Relaxed surfaces of ThFe5 (P6/mmm)

Miller indices refer to the conventional cell with roughly a = 5.2 Å, c = 4.0 Å. A slab's termination, or an adsorbate's site, needn't be the most stable one. Unless it was free, the lattice is the bulk crystal's, which may come from another functional.

A (10-10) slab (15 Fe and 3 Th atoms, net moment 36.7 μB), relaxed in r2SCAN with the first 6 atoms held:
18
Lattice="4.0705 0 0 0 5.0968 0 0 0 27.3905" pbc="T T F"
Fe 2.035 0 12.224
Th 0 2.548 12.224
Fe 0 0 13.695
Fe 2.035 1.274 14.431
Fe 2.035 3.823 14.431
Fe 0 2.548 15.167
Th 0 0 7.892
Fe 2.035 2.548 7.97
Fe 0 2.548 9.364
Fe 2.035 1.249 9.99
Fe 2.035 3.847 9.99
Fe 0 0 10.74
Th 0 0 16.645
Fe 2.035 2.548 16.669
Fe 0 2.548 18.201
Fe 2.035 1.245 18.816
Fe 2.035 3.852 18.816
Fe 0 0 19.573

A (11-20) slab (25 Fe and 5 Th atoms, net moment 60.8 μB), relaxed in r2SCAN:
30
Lattice="4.0705 0 0 0 8.8279 0 0 0 28.3619" pbc="T T F"
Fe 2.035 2.261 7.972
Th 0 0.034 9.063
Fe 0 5.84 9.122
Fe 0 2.984 9.163
Fe 2.035 4.416 9.169
Fe 2.035 6.641 10.312
Fe 2.035 2.184 10.365
Fe 0 1.44 11.617
Fe 0 7.368 11.602
Fe 2.035 8.812 11.568
Th 0 4.421 11.672
Fe 2.035 2.163 12.915
Fe 2.035 6.644 12.907
Fe 0 2.911 14.181
Fe 2.035 4.395 14.181
Fe 0 5.884 14.181
Th 0 8.808 14.181
Fe 2.035 2.163 15.447
Fe 2.035 6.644 15.455
Fe 0 1.44 16.745
Th 0 4.421 16.69
Fe 0 7.368 16.759
Fe 2.035 8.812 16.794
Fe 2.035 2.184 17.997
Fe 2.035 6.641 18.05
Fe 0 2.984 19.199
Fe 2.035 4.416 19.193
Fe 0 5.84 19.24
Th 0 0.034 19.299
Fe 2.035 2.261 20.39

A (11-21) slab (50 Fe and 10 Th atoms, net moment 121.9 μB), relaxed in r2SCAN:
60
Lattice="6.5227 0 0 -1.0979 12.9992 0 0 0 26.42" pbc="T T F"
Fe 6.267 0.226 7.972
Th 4.076 2.191 8.904
Fe 0.668 2.302 8.949
Th 3.609 8.732 8.932
Fe 3.187 12.111 8.939
Fe 1.949 0.149 8.98
Fe 5.968 4.494 8.976
Fe 3.655 5.555 8.98
Fe 1.463 6.68 8.982
Fe 0.237 8.904 8.969
Fe 5.449 11.04 8.986
Fe 1.684 4.416 9.977
Fe 1.181 10.938 9.993
Fe 2.011 2.178 11.03
Fe 6.227 3.24 11.04
Fe 3.959 4.288 11.02
Fe 2.727 6.513 11.037
Fe 1.495 8.686 11.017
Fe -0.82 9.744 11.046
Fe 3.431 10.802 11.019
Fe 3.268 0.009 11.05
Th 6.516 0.003 11.107
Th -0.524 6.484 11.082
Fe 4.256 2.073 12.119
Fe 3.736 8.568 12.089
Fe 2.252 0.92 13.221
Fe -0.006 2.011 13.224
Th 1.991 4.165 13.21
Fe 5.253 4.165 13.21
Fe 3.988 6.319 13.196
Fe 1.73 7.41 13.199
Fe -0.526 8.503 13.193
Th 1.442 10.664 13.21
Fe 4.704 10.664 13.21
Fe 3.411 12.826 13.227
Fe -0.274 6.257 14.301
Fe -0.852 12.761 14.331
Th 4.507 1.846 15.338
Th 3.99 8.327 15.313
Fe 1.256 1.817 15.383
Fe 0.023 4.041 15.4
Fe 4.279 5.09 15.38
Fe 1.972 6.152 15.39
Fe 0.715 8.321 15.37
Fe -0.546 10.527 15.401
Fe 3.704 11.585 15.374
Fe 1.39 12.643 15.403
Fe 2.299 3.914 16.443
Fe 1.704 10.391 16.427
Fe 2.52 1.65 17.438
Fe 0.327 2.775 17.44
Fe 4.537 3.836 17.444
Fe 2.034 8.181 17.44
Fe 3.958 10.289 17.434
Fe 3.314 6.027 17.471
Th -0.093 6.138 17.516
Fe -0.303 9.218 17.481
Fe 2.648 12.425 17.451
Th -0.724 12.597 17.487
Fe 4.239 8.104 18.448

A (10-11) slab (40 Fe and 8 Th atoms, net moment 97.4 μB), relaxed in r2SCAN with the first 20 atoms held:
48
Lattice="6.5227 0 0 2.5402 9.3834 0 0 0 27.5894" pbc="T T F"
Fe 2.54 3.847 11.8
Fe 7.072 8.538 11.8
Th 2.54 1.078 12.797
Fe 5.802 1.078 12.797
Fe 4.806 3.424 12.797
Fe 3.81 5.77 12.797
Th 7.072 5.77 12.797
Fe 2.815 8.116 12.797
Fe 7.072 3.001 13.795
Fe 5.08 7.693 13.795
Fe 2.815 3.963 14.293
Fe 7.346 8.655 14.293
Fe 0.549 0.233 14.792
Fe 5.08 4.925 14.792
Fe 1.819 2.156 15.79
Th 5.08 2.156 15.79
Fe 7.346 4.502 15.79
Th 3.089 6.848 15.79
Fe 6.351 6.848 15.79
Fe 5.355 9.194 15.79
Fe 1.961 0.83 7.955
Fe 4.212 1.757 8.417
Fe 2.254 6.503 8.482
Fe 6.571 2.7 8.861
Fe 4.512 7.547 8.858
Fe 2.249 2.362 9.79
Th 4.629 4.727 9.781
Fe 7.772 4.685 9.809
Fe 6.768 7.009 9.821
Fe 5.786 9.374 9.803
Th 6.522 0.009 9.907
Fe 4.509 1.966 10.794
Fe 2.54 6.574 10.798
Fe 6.783 2.901 11.292
Fe 4.802 7.558 11.286
Fe 3.079 4.067 16.849
Fe 7.59 8.767 16.834
Fe 0.83 0.353 17.246
Fe 5.367 5.043 17.319
Fe 7.675 6.034 17.692
Fe 3.073 1.304 17.806
Fe 5.426 0.926 18.728
Fe 4.328 3.188 18.718
Th 7.391 3.277 18.651
Fe 3.343 5.603 18.7
Th 5.549 7.752 18.659
Fe 2.475 7.95 18.719
Fe 1.225 0.514 19.542

A (20-21) slab (60 Fe and 12 Th atoms, net moment 145.8 μB), relaxed in r2SCAN:
72
Lattice="5.0968 0 0 0 18.5213 0 0 0 27.2609" pbc="T T F"
Th 0 0.097 8.061
Fe 2.548 4.219 8.633
Fe 0 13.635 8.563
Fe 1.253 6.351 8.843
Fe 3.844 6.351 8.843
Fe 2.548 1.716 8.902
Fe 0 11.119 8.863
Fe 1.26 15.738 8.856
Fe 3.837 15.738 8.856
Fe 0 8.506 9.092
Fe 2.548 17.809 9.251
Th 2.548 12.96 9.699
Th 0 3.631 9.784
Fe 2.548 7.891 10.252
Fe 0 17.146 10.451
Fe 1.275 9.995 10.63
Fe 3.821 9.995 10.63
Fe 2.548 5.381 10.731
Fe 0 14.646 10.73
Fe 1.259 0.756 10.779
Fe 3.838 0.756 10.779
Fe 0 12.152 11.006
Fe 2.548 2.882 11.095
Th 0 7.168 11.682
Th 2.548 16.436 11.749
Fe 2.548 11.436 12.249
Fe 0 2.194 12.393
Fe 2.548 8.937 12.58
Fe 1.284 13.58 12.616
Fe 3.813 13.58 12.616
Fe 1.273 4.318 12.689
Fe 3.824 4.318 12.689
Fe 0 18.227 12.727
Fe 2.548 6.448 12.996
Fe 0 15.721 13.004
Th 0 10.724 13.574
Th 2.548 1.486 13.687
Fe 0 5.762 14.265
Fe 2.548 15.01 14.256
Fe 2.548 12.504 14.534
Fe 1.275 7.892 14.572
Fe 3.821 7.892 14.572
Fe 1.264 17.151 14.645
Fe 3.832 17.151 14.645
Fe 0 3.273 14.681
Fe 2.548 10.016 14.867
Fe 0 0.774 15.011
Th 0 14.295 15.512
Th 2.548 5.042 15.579
Fe 0 9.328 16.165
Fe 2.548 0.057 16.255
Fe 0 6.829 16.53
Fe 1.289 11.454 16.482
Fe 3.807 11.454 16.482
Fe 2.548 16.086 16.531
Fe 1.273 2.214 16.631
Fe 3.824 2.214 16.631
Fe 2.548 13.585 16.81
Fe 0 4.319 17.009
Th 2.548 8.579 17.477
Th 0 17.771 17.562
Fe 0 12.922 18.01
Fe 2.548 3.704 18.169
Fe 2.548 1.091 18.398
Fe 1.296 5.858 18.418
Fe 3.801 5.858 18.418
Fe 0 10.494 18.359
Fe 1.288 14.993 18.405
Fe 3.809 14.993 18.405
Fe 0 7.99 18.628
Fe 2.548 17.096 18.698
Th 2.548 12.112 19.2

A (30-31) slab (80 Fe and 16 Th atoms, net moment 196 μB), relaxed in r2SCAN:
96
Lattice="10.1935 0 0 2.5484 12.9848 0 0 0 26.6896" pbc="T T F"
Fe 10.192 11.328 8.024
Fe 5.092 8.651 8.523
Fe 10.195 8.664 8.503
Th 0.053 0.072 8.647
Th 5.044 0.065 8.647
Fe 3.84 6.479 8.586
Fe 6.353 6.479 8.588
Fe 8.944 6.478 8.587
Fe 11.443 6.479 8.583
Fe 2.542 4.315 8.663
Fe 7.645 4.333 8.666
Fe 7.645 1.848 9.272
Fe 2.549 1.878 9.308
Fe 2.552 8.205 9.757
Fe 7.641 8.208 9.753
Fe 8.909 10.335 9.824
Fe 11.478 10.335 9.823
Th 5.096 3.897 9.88
Th 10.192 3.895 9.879
Fe 3.818 10.334 9.871
Fe 6.372 10.333 9.873
Fe 5.096 12.477 9.965
Fe 10.194 12.501 9.997
Fe 2.549 5.765 10.577
Fe 7.644 5.773 10.581
Fe 1.258 1.169 11.267
Fe 3.838 1.168 11.267
Fe 6.339 1.19 11.263
Fe 8.95 1.19 11.263
Fe 2.548 3.336 11.302
Fe 7.644 3.336 11.277
Th 5.097 7.689 11.273
Th 10.193 7.676 11.265
Fe 2.546 11.972 11.259
Fe 7.647 11.972 11.258
Fe 2.543 9.551 11.93
Fe 7.649 9.551 11.928
Th 5.097 11.473 12.65
Fe 5.092 2.838 12.661
Fe 10.198 2.839 12.661
Fe 1.27 4.999 12.655
Fe 3.827 4.999 12.656
Fe 6.371 4.995 12.658
Fe 8.918 4.995 12.658
Fe 2.547 7.155 12.67
Fe 7.647 7.157 12.675
Th 10.194 11.483 12.678
Fe 5.103 0.413 13.345
Fe 10.188 0.414 13.345
Th 2.549 2.339 14.04
Th 7.645 2.329 14.012
Fe 5.098 6.657 14.02
Fe 10.192 6.655 14.015
Fe 3.818 8.813 14.034
Fe 6.375 8.813 14.035
Fe 8.92 8.818 14.031
Fe 11.468 8.817 14.032
Fe 2.554 10.974 14.028
Fe 7.64 10.973 14.028
Fe 5.102 4.261 14.76
Fe 10.19 4.261 14.761
Fe 5.099 1.84 15.43
Fe 10.192 1.84 15.431
Th 2.548 6.123 15.417
Th 7.646 6.136 15.425
Fe 5.097 10.477 15.388
Fe 10.194 10.476 15.412
Fe 3.807 12.644 15.422
Fe 6.387 12.643 15.422
Fe 8.888 12.622 15.427
Fe 11.499 12.622 15.426
Fe 5.096 8.047 16.112
Fe 10.194 8.039 16.109
Fe 2.549 1.335 16.724
Fe 7.645 1.311 16.693
Fe 1.274 3.479 16.816
Fe 3.827 3.478 16.818
Th 2.549 9.915 16.809
Th 7.646 9.917 16.811
Fe 6.361 3.477 16.867
Fe 8.93 3.477 16.866
Fe 5.093 5.607 16.933
Fe 10.198 5.604 16.936
Fe 5.096 11.934 17.381
Fe 10.193 11.964 17.418
Th 5.044 0.756 18.042
Th 10.247 0.762 18.043
Fe 5.103 9.497 18.026
Fe 10.193 9.479 18.024
Fe 3.805 7.333 18.104
Fe 6.396 7.333 18.106
Fe 8.895 7.334 18.103
Fe 11.486 7.333 18.102
Fe 7.644 5.148 18.187
Fe 2.553 5.161 18.166
Fe 7.646 2.484 18.665

A (21-30) slab (35 Fe and 7 Th atoms, net moment 85.4 μB), relaxed in r2SCAN with the first 15 atoms held:
42
Lattice="4.0705 0 0 0 13.4848 0 0 0 27.5762" pbc="T T F"
Fe 0 7.706 11.703
Th 0 4.816 12.259
Fe 2.035 11.558 12.259
Fe 0 1.926 12.815
Fe 2.035 0.482 13.093
Fe 2.035 7.224 13.093
Fe 0 12.522 13.371
Fe 2.035 2.89 13.927
Th 0 9.632 13.927
Fe 0 6.742 14.483
Fe 2.035 5.298 14.761
Fe 2.035 12.04 14.761
Fe 0 3.853 15.039
Th 0 0.963 15.595
Fe 2.035 7.706 15.595
Fe 0 0.965 7.862
Fe 2.035 13.035 8.214
Fe 0 11.574 8.508
Fe 2.035 1.901 8.965
Th 0 8.68 9.003
Fe 0 5.835 9.54
Fe 2.035 4.365 9.756
Fe 2.035 11.036 9.765
Fe 0 2.934 9.946
Fe 2.035 6.762 10.547
Th 0 0.009 10.613
Fe 0 10.562 11.161
Fe 2.035 2.445 11.401
Fe 2.035 9.126 11.385
Fe 0 11.557 16.155
Fe 2.035 3.409 16.442
Fe 2.035 10.142 16.451
Fe 0 8.695 16.639
Th 0 5.791 17.316
Fe 2.035 12.503 17.277
Fe 0 2.847 17.784
Fe 2.035 8.278 17.973
Fe 2.035 1.433 18.069
Fe 0 0.022 18.332
Fe 2.035 3.748 18.822
Th 0 10.615 18.838
Fe 2.035 12.987 19.604

A (21-31) slab (70 Fe and 14 Th atoms, net moment 169.2 μB), relaxed in r2SCAN:
84
Lattice="9.6049 0 0 -4.1957 12.3524 0 0 0 26.4258" pbc="T T F"
Fe -0.363 2.305 7.977
Fe 7.453 3.93 8.22
Fe 5.258 10.01 8.332
Th 6.249 1.35 8.604
Fe 0.269 4.639 8.63
Th 4.026 7.588 8.597
Fe 5.065 4.549 8.687
Fe 2.962 10.686 8.688
Fe -1.809 10.771 8.683
Fe 2.67 5.121 9.21
Fe 0.55 11.28 9.234
Fe 3.067 0.764 9.378
Fe 0.987 6.922 9.426
Fe 1.385 2.668 9.637
Fe -0.699 8.821 9.671
Fe -1.034 3.075 10.135
Fe 3.774 3.075 10.133
Th -2.029 6.192 10.084
Fe 6.456 9.233 10.149
Th -4.121 12.326 10.064
Fe 1.651 9.247 10.161
Fe 6.165 3.594 10.627
Fe 4.047 9.762 10.674
Fe 4.444 5.444 10.875
Fe 2.343 11.608 10.892
Fe 4.813 1.064 11.136
Fe 2.72 7.247 11.162
Fe 7.219 1.559 11.635
Fe 5.118 7.732 11.644
Fe 2.397 1.583 11.651
Th 1.346 4.686 11.695
Fe 0.296 7.77 11.68
Th -0.769 10.853 11.703
Fe 0.004 2.085 12.184
Fe -2.106 8.249 12.194
Fe 7.891 3.914 12.417
Fe 5.784 10.082 12.44
Fe 6.162 5.707 12.67
Fe 4.065 11.88 12.679
Fe 1.049 0.066 13.213
Fe 5.851 0.066 13.213
Th 4.807 3.151 13.194
Fe -1.049 6.243 13.213
Fe 3.754 6.243 13.213
Th 2.7 9.334 13.232
Fe 3.442 0.606 13.747
Fe 1.345 6.778 13.755
Fe 1.723 2.403 13.986
Fe -0.384 8.571 14.009
Fe 0.008 4.236 14.232
Fe -2.102 10.401 14.241
Th 8.276 1.632 14.722
Fe 7.211 4.715 14.746
Th 6.161 7.8 14.731
Fe 2.389 4.753 14.782
Fe 0.288 10.926 14.791
Fe 5.11 10.902 14.775
Fe 4.787 5.238 15.264
Fe 2.694 11.421 15.289
Fe 5.164 0.877 15.534
Fe 3.063 7.041 15.55
Fe 3.46 2.723 15.752
Fe 1.342 8.891 15.798
Fe 5.856 3.238 16.265
Fe 1.051 3.252 16.277
Th -0.069 6.293 16.342
Fe -1.064 9.41 16.291
Fe 3.733 9.411 16.293
Th 2.023 0.159 16.362
Fe 8.206 3.665 16.754
Fe 6.122 9.818 16.789
Fe 6.52 5.563 16.999
Fe 4.44 11.721 17.048
Fe 6.957 1.205 17.192
Fe 4.837 7.365 17.215
Fe -0.289 1.714 17.743
Fe 4.545 1.799 17.738
Fe 2.442 7.936 17.739
Th 3.481 4.897 17.829
Fe -2.367 7.846 17.796
Th 1.258 11.136 17.822
Fe 2.249 2.475 18.094
Fe 0.054 8.555 18.205
Fe -1.735 10.18 18.449

A (11-22) slab (70 Fe and 14 Th atoms, net moment 171.4 μB), relaxed in r2SCAN:
84
Lattice="8.8279 0 0 0 13.0455 0 0 0 26.7522" pbc="T T F"
Fe 2.099 2.248 7.978
Fe 6.728 2.248 7.978
Fe 2.966 0.04 8.705
Fe 5.862 0.04 8.705
Fe 0 3.258 8.678
Fe 0 9.781 8.728
Th 0 12.897 8.698
Th 0 6.249 8.797
Fe 2.967 6.532 8.762
Fe 5.861 6.532 8.762
Fe 2.169 4.272 9.422
Fe 6.659 4.272 9.422
Fe 2.174 10.821 9.413
Fe 6.654 10.821 9.413
Fe 1.455 8.49 10.126
Fe 7.373 8.49 10.126
Fe 1.434 1.986 10.219
Fe 7.394 1.986 10.219
Fe 4.414 5.235 10.181
Th 4.414 8.502 10.228
Fe 4.414 11.815 10.211
Th 4.414 2.001 10.271
Fe 2.193 6.226 10.988
Fe 6.635 6.226 10.988
Fe 2.194 12.775 10.984
Fe 6.634 12.775 10.984
Fe 0 7.238 11.737
Fe 2.952 10.496 11.743
Fe 5.876 10.496 11.743
Fe 0 0.698 11.792
Fe 2.939 3.974 11.81
Fe 5.889 3.974 11.81
Th 0 10.487 11.795
Th 0 3.961 11.87
Fe 2.201 8.24 12.546
Fe 6.627 8.24 12.546
Fe 2.212 1.71 12.608
Fe 6.616 1.71 12.608
Fe 4.414 9.225 13.341
Fe 4.414 2.722 13.412
Fe 1.469 5.974 13.376
Th 4.414 5.974 13.376
Fe 7.359 5.974 13.376
Fe 1.477 12.497 13.376
Th 4.414 12.497 13.376
Fe 7.351 12.497 13.376
Fe 2.212 10.237 14.145
Fe 6.616 10.237 14.145
Fe 2.201 3.708 14.206
Fe 6.627 3.708 14.206
Th 0 7.987 14.882
Fe 2.939 7.973 14.942
Fe 5.889 7.973 14.942
Th 0 1.461 14.957
Fe 2.952 1.452 15.009
Fe 5.876 1.452 15.009
Fe 0 4.709 15.015
Fe 0 11.25 14.96
Fe 2.193 5.722 15.764
Fe 6.635 5.722 15.764
Fe 2.194 12.218 15.768
Fe 6.634 12.218 15.768
Fe 4.414 0.132 16.541
Th 4.414 3.445 16.524
Th 4.414 9.947 16.481
Fe 1.434 9.962 16.533
Fe 7.394 9.962 16.533
Fe 1.455 3.457 16.626
Fe 7.373 3.457 16.626
Fe 4.414 6.713 16.571
Fe 2.174 1.127 17.339
Fe 6.654 1.127 17.339
Fe 2.169 7.675 17.33
Fe 6.659 7.675 17.33
Fe 0 2.166 18.024
Fe 2.967 5.415 17.99
Fe 5.861 5.415 17.99
Th 0 5.699 17.955
Fe 2.966 11.907 18.047
Fe 5.862 11.907 18.047
Fe 0 8.689 18.075
Th 0 12.096 18.054
Fe 2.099 9.7 18.775
Fe 6.728 9.7 18.775
